Fr4BiAsSb4 (Fmm2)

Fr4BiAsSb4 was modelled from Fr2AsP2 (Fmmm; itself a constructed crystal) by replacing 50% of the As by Bi in an ordered pattern, then replacing P by Sb.

Method
Our DFT code relaxed the cell in r2SCAN, with our DFT code's soft PAW datasets, plane waves to 500 eV, Gaussian smearing of 0.1 eV. That geometry also served for the hybrid HSE06 (our DFT code). A copy was also relaxed with PBEsol (our DFT code).

Computing times, on virtual CPUs of a shared Intel Xeon server
Method | k-points | One run
r2SCAN (our DFT code) | 4×4×4 | 2.3 min on 6 CPUs
r2SCAN (VASP) | 4×4×4 | not given
PBEsol (our DFT code) | 4×4×4 | 3.6 min on 2 CPUs
r2SCAN+SOC (our DFT code) | 4×4×4 | 5.7 min on 6 CPUs
Hartree-Fock (VASP) | 2×2×2 | not given
HSE06 (our DFT code) | 4×4×4 | 6.2 min on 8 CPUs
One run is the wall time to compute the 10-atom cell from scratch, at fixed geometry with those k-points, plus any analysis of its bands, orbitals and charges, which differs between methods.

Spin-orbit coupling is left out of the properties listed below, though the crystal holds Bi and Sb.

Structure
The crystal is orthorhombic (Fmm2). Its primitive cell in POSCAR format:
Fr4BiAsSb4
1.0
0 5.784 8.5848
5.1705 0 8.5848
5.1705 5.784 0
Sb Bi As Fr
4 1 1 4
Direct
0.186 0.6571 0.814
0.803 0.363 0.197
0.6571 0.186 0.3429
0.363 0.803 0.637
0.3329 0.3329 0.6671
0.6545 0.6545 0.3455
0.2494 0.2494 0.2506
0.7494 0.7494 0.7506
0.2416 0.763 0.237
0.763 0.2416 0.7584

Stability
At 0 K, the machine-learned potential PET-MAD-S 1.6 finds a vibration that is very soft or unstable.

Properties
Band gap (eV): r2SCAN gives 0.52, HSE06 gives 0.64, PBEsol gives 0.23
Formation energy (eV/atom): r2SCAN gives −0.456, PBEsol gives −0.289
Volume per atom (Å³): r2SCAN gives 51.35, PBEsol gives 47.99
Harmonic-mean electron mass (m_e): HSE06 gives 1.450

In r2SCAN the gap is nearly direct; the valence edge is mainly Sb p. Hartree-Fock typically makes a semiconductor's gap 5.9 eV too wide. Hartree-Fock in the program VASP disagrees on the band gap, giving 3.78 eV.